Relaxed structures: R-3m KTbS2(0001) on P-3m1 MgCl2(0001)

6 cells of KTbS2(0001) on 8 of MgCl2(0001), with [1-100] along [11-20]; the film is strained by +3.4% and +3.4% in the plane and −2.2% along its normal. The learned potential PET-MAD placed the film on the substrate, for up to three pairs of terminations. DFT then relaxed up to 6 Å on each side of the interface, with the rest of the substrate held and the rest of the film rigid, and the same atoms of each slab alone.

The interface (64 Cl, 18 K, 32 Mg, 36 S and 18 Tb atoms), relaxed in r2SCAN+rVV10:
168
Lattice="7.2295 0 0 0 12.5219 0 0 0 57.6" pbc="T T F"
Cl 1.804 1.04 7.017
Cl 5.419 1.04 7.017
Cl 3.611 4.17 7.017
Cl 7.226 4.17 7.017
Cl 1.804 7.301 7.017
Cl 5.419 7.301 7.017
Cl 3.611 10.431 7.017
Cl 7.226 10.431 7.017
Mg 1.801 3.126 8.395
Mg 5.416 3.126 8.395
Mg 3.608 6.256 8.395
Mg 7.223 6.256 8.395
Mg 1.801 9.387 8.395
Mg 5.416 9.387 8.395
Mg 3.608 12.517 8.395
Mg 7.223 12.517 8.395
Cl 3.61 2.082 9.76
Cl 7.225 2.082 9.76
Cl 1.802 5.213 9.76
Cl 5.417 5.213 9.76
Cl 3.61 8.343 9.76
Cl 7.225 8.343 9.76
Cl 1.802 11.474 9.76
Cl 5.417 11.474 9.76
Cl 1.807 1.044 12.853
Cl 5.422 1.044 12.853
Cl 0 4.174 12.853
Cl 3.615 4.174 12.853
Cl 1.807 7.304 12.853
Cl 5.422 7.304 12.853
Cl 0 10.435 12.853
Cl 3.615 10.435 12.853
Mg 0 0 14.219
Mg 3.615 0 14.219
Mg 1.807 3.13 14.219
Mg 5.422 3.13 14.219
Mg 0 6.261 14.219
Mg 3.615 6.261 14.219
Mg 1.807 9.391 14.219
Mg 5.422 9.391 14.219
Cl 0 2.087 15.585
Cl 3.615 2.087 15.585
Cl 1.807 5.218 15.585
Cl 5.422 5.218 15.585
Cl 0 8.348 15.585
Cl 3.615 8.348 15.585
Cl 1.807 11.478 15.585
Cl 5.422 11.478 15.585
Cl 1.807 1.044 18.698
Cl 5.422 1.044 18.698
Cl 0 4.174 18.698
Cl 3.615 4.174 18.698
Cl 1.807 7.304 18.698
Cl 5.422 7.304 18.698
Cl 0 10.435 18.698
Cl 3.615 10.435 18.698
Mg 0 0 20.064
Mg 3.615 0 20.064
Mg 1.807 3.13 20.064
Mg 5.422 3.13 20.064
Mg 0 6.261 20.064
Mg 3.615 6.261 20.064
Mg 1.807 9.391 20.064
Mg 5.422 9.391 20.064
Cl 0 2.087 21.43
Cl 3.615 2.087 21.43
Cl 1.807 5.218 21.43
Cl 5.422 5.218 21.43
Cl 0 8.348 21.43
Cl 3.615 8.348 21.43
Cl 1.807 11.478 21.43
Cl 5.422 11.478 21.43
Cl 1.796 1.036 24.507
Cl 5.433 1.011 24.502
Cl 3.616 4.143 24.451
Cl 0.015 4.182 24.466
Cl 1.803 7.327 24.466
Cl 5.439 7.305 24.458
Cl 3.611 10.421 24.5
Cl 0.005 10.461 24.515
Mg 5.449 3.115 25.813
Mg 3.613 6.237 25.77
Mg 5.44 9.38 25.841
Mg 3.603 12.504 25.849
Mg 0.012 0.008 25.933
Mg 1.788 3.137 25.858
Mg 0.027 6.28 25.854
Mg 1.789 9.4 25.89
Cl 3.619 2.109 27.198
Cl 7.22 2.105 27.247
Cl 1.838 5.224 27.208
Cl 5.434 5.215 27.161
Cl 3.62 8.303 27.188
Cl 7.218 8.345 27.239
Cl 1.831 11.476 27.273
Cl 5.398 11.466 27.263
K 4.296 0.971 30.056
K 4.188 5.181 30.05
K 4.294 9.397 30.058
S 1.89 1.007 31.809
S 5.469 3.098 31.772
S 1.865 5.183 31.833
S 5.468 7.268 31.772
S 1.889 9.36 31.809
S 5.492 11.444 31.805
Tb 6.733 1.014 33.206
Tb 6.713 5.183 33.199
Tb 6.732 9.352 33.206
Tb 3.046 3.094 33.26
Tb 3.045 7.272 33.259
Tb 3.051 11.444 33.266
S 4.304 1.011 34.668
S 0.646 3.096 34.668
S 4.297 5.183 34.667
S 0.646 7.27 34.668
S 4.304 9.354 34.668
S 0.654 11.444 34.669
K 1.872 1.009 36.78
K 5.487 3.096 36.78
K 1.872 5.183 36.78
K 5.487 7.27 36.78
K 1.872 9.357 36.78
K 5.487 11.444 36.78
S 6.691 1.009 38.899
S 3.077 3.096 38.899
S 6.691 5.183 38.899
S 3.077 7.27 38.899
S 6.691 9.357 38.899
S 3.077 11.444 38.899
Tb 4.283 1.009 40.338
Tb 0.668 3.096 40.338
Tb 4.283 5.183 40.338
Tb 0.668 7.27 40.338
Tb 4.283 9.357 40.338
Tb 0.668 11.444 40.338
S 1.872 1.008 41.778
S 5.487 3.095 41.778
S 1.872 5.182 41.778
S 5.487 7.269 41.778
S 1.872 9.356 41.778
S 5.487 11.443 41.778
K 6.692 1.009 43.897
K 3.077 3.096 43.897
K 6.692 5.183 43.897
K 3.077 7.27 43.897
K 6.692 9.357 43.897
K 3.077 11.444 43.897
S 4.258 1.01 45.998
S 0.69 3.096 45.998
S 4.258 5.184 45.998
S 0.69 7.27 45.998
S 4.258 9.358 45.998
S 0.69 11.444 45.998
Tb 5.513 3.093 47.391
Tb 5.513 7.267 47.391
Tb 5.513 11.441 47.391
Tb 1.844 1.004 47.464
Tb 1.844 5.178 47.464
Tb 1.844 9.352 47.464
S 6.674 1.009 48.823
S 6.674 5.183 48.823
S 6.674 9.357 48.823
S 3.102 3.094 48.879
S 3.102 7.268 48.879
S 3.102 11.442 48.879
K 4.316 1.005 50.663
K 4.316 5.179 50.663
K 4.316 9.353 50.663

The strained slab of R-3m KTbS2(0001) alone (18 K, 36 S and 18 Tb atoms), relaxed in r2SCAN+rVV10:
72
Lattice="7.2295 0 0 0 12.5219 0 0 0 34.56" pbc="T T F"
K 4.248 1.009 6.957
K 4.248 5.182 6.957
K 4.248 9.356 6.957
S 5.466 3.096 8.715
S 5.466 7.269 8.715
S 5.465 11.444 8.715
S 1.891 1.009 8.769
S 1.891 5.183 8.769
S 1.891 9.357 8.768
Tb 6.725 1.008 10.141
Tb 6.725 5.182 10.141
Tb 6.726 9.356 10.141
Tb 3.05 3.095 10.21
Tb 3.05 7.269 10.21
Tb 3.05 11.443 10.209
S 4.308 1.009 11.612
S 0.644 3.096 11.606
S 4.308 5.183 11.613
S 0.644 7.27 11.606
S 4.308 9.357 11.612
S 0.644 11.444 11.605
K 1.874 1.01 13.718
K 5.489 3.096 13.718
K 1.874 5.184 13.718
K 5.489 7.271 13.718
K 1.874 9.357 13.718
K 5.489 11.444 13.718
S 6.693 1.01 15.837
S 3.078 3.097 15.837
S 6.693 5.184 15.837
S 3.078 7.271 15.837
S 6.693 9.358 15.837
S 3.078 11.445 15.837
Tb 4.285 1.01 17.276
Tb 0.67 3.097 17.276
Tb 4.285 5.184 17.276
Tb 0.67 7.271 17.276
Tb 4.285 9.358 17.276
Tb 0.67 11.445 17.276
S 1.874 1.009 18.716
S 5.489 3.096 18.716
S 1.874 5.183 18.716
S 5.489 7.27 18.716
S 1.874 9.357 18.716
S 5.489 11.444 18.716
K 6.694 1.01 20.835
K 3.079 3.096 20.835
K 6.694 5.184 20.835
K 3.079 7.271 20.835
K 6.694 9.357 20.835
K 3.079 11.444 20.835
S 4.259 1.01 22.936
S 0.692 3.097 22.936
S 4.259 5.184 22.936
S 0.692 7.271 22.936
S 4.259 9.358 22.936
S 0.692 11.445 22.936
Tb 5.515 3.094 24.329
Tb 5.515 7.268 24.329
Tb 5.515 11.442 24.329
Tb 1.846 1.004 24.401
Tb 1.846 5.178 24.401
Tb 1.846 9.352 24.401
S 6.676 1.01 25.761
S 3.103 3.095 25.817
S 6.676 5.184 25.761
S 3.103 7.269 25.817
S 6.676 9.358 25.761
S 3.103 11.443 25.817
K 4.318 1.006 27.601
K 4.318 5.18 27.601
K 4.318 9.354 27.601
